Relaxed structures from a DFT study of the aqueous cleavage of the Si-O bond of Si(OH)3-OH by HF; 3 further explicit waters

They can include metastable forms and fragments. Learned potentials proposed many of the starting structures.

The reactants' complex (1 F, 11 H, 7 O and 1 Si atoms, singlet), relaxed in B3LYP-D4 in a continuum of water:
20
pbc="F F F"
O 0.647 0.268 2.11
Si 1.578 0.526 0.803
O 3.048 0.872 1.432
O 1.696 -0.734 -0.214
O 1.01 1.78 -0.115
F -1.976 0.283 1.753
O -0.962 1.287 -1.996
O -2.182 -0.517 -0.459
O -0.336 -2.521 -0.541
H -0.337 0.282 2.014
H 3.799 0.982 0.83
H 0.958 -1.383 -0.322
H 0.92 2.651 0.303
H -2.088 -0.084 0.73
H -0.245 1.56 -1.377
H -1.474 2.092 -2.168
H -1.577 -1.3 -0.525
H -1.783 0.172 -1.068
H -0.414 -3.179 0.17
H -0.282 -3.037 -1.362

The products' complex (1 F, 11 H, 7 O and 1 Si atoms, singlet), relaxed in B3LYP-D4 in a continuum of water:
20
pbc="F F F"
O 1.021 1.92 -0.033
Si 0.222 1.597 1.337
O 0.459 0.08 1.869
O -1.34 2.028 1.203
O -0.859 -1.633 0.238
F 0.79 2.538 2.515
O 1.341 -2.002 -1.385
O -2.651 0.342 -0.513
O 2.833 0.233 -0.955
H 1.743 1.298 -0.345
H 0.017 -0.642 1.352
H -1.889 1.503 0.57
H -1.583 -1.048 -0.091
H 2.325 -0.604 -1.118
H 0.508 -1.902 -0.865
H 1.056 -2.081 -2.309
H -3.592 0.195 -0.32
H -2.622 0.6 -1.449
H -1.295 -2.417 0.607
H 3.515 -0.004 -0.308

An intermediate (1 F, 11 H, 7 O and 1 Si atoms, singlet), relaxed in B3LYP-D4 in a continuum of water:
20
pbc="F F F"
O -1 -0.996 -1.104
Si -1.146 0.662 -0.806
O -2.671 1.318 -0.573
O 0.259 1.593 -0.729
O -1 0.401 0.942
F -1.252 0.965 -2.518
O 2.513 1.095 0.722
O 0.833 -2.604 0.107
O 1.011 -0.693 1.848
H -1.054 -1.217 -2.045
H -3.108 1.576 -1.397
H 0.526 1.935 -1.595
H -1.801 0.042 1.351
H 0.099 -0.215 1.502
H 1.73 1.381 0.186
H 2.74 1.855 1.28
H 0.123 -2.103 -0.373
H 0.41 -3.416 0.426
H 1.06 -1.522 1.262
H 1.728 -0.056 1.514

An intermediate (1 F, 11 H, 7 O and 1 Si atoms, singlet), relaxed in B3LYP-D4 in a continuum of water:
20
pbc="F F F"
O -0.404 -1.849 -1.405
Si -0.827 -0.247 -1.243
O -2.401 0.233 -0.992
O 0.393 0.895 -1.062
O -0.76 -0.549 0.588
F -0.916 0.004 -2.934
O 2.767 0.351 0.225
O -1.251 1.515 2.15
O 1.426 -1.588 1.567
H -0.291 -2.133 -2.323
H -2.846 0.544 -1.794
H 0.626 1.342 -1.889
H -0.964 0.239 1.175
H 0.067 -1.001 0.96
H 1.933 0.622 -0.231
H 3.006 1.103 0.787
H -1.065 2.35 1.691
H -2.188 1.576 2.399
H 1.641 -2.457 1.196
H 2.054 -0.952 1.135
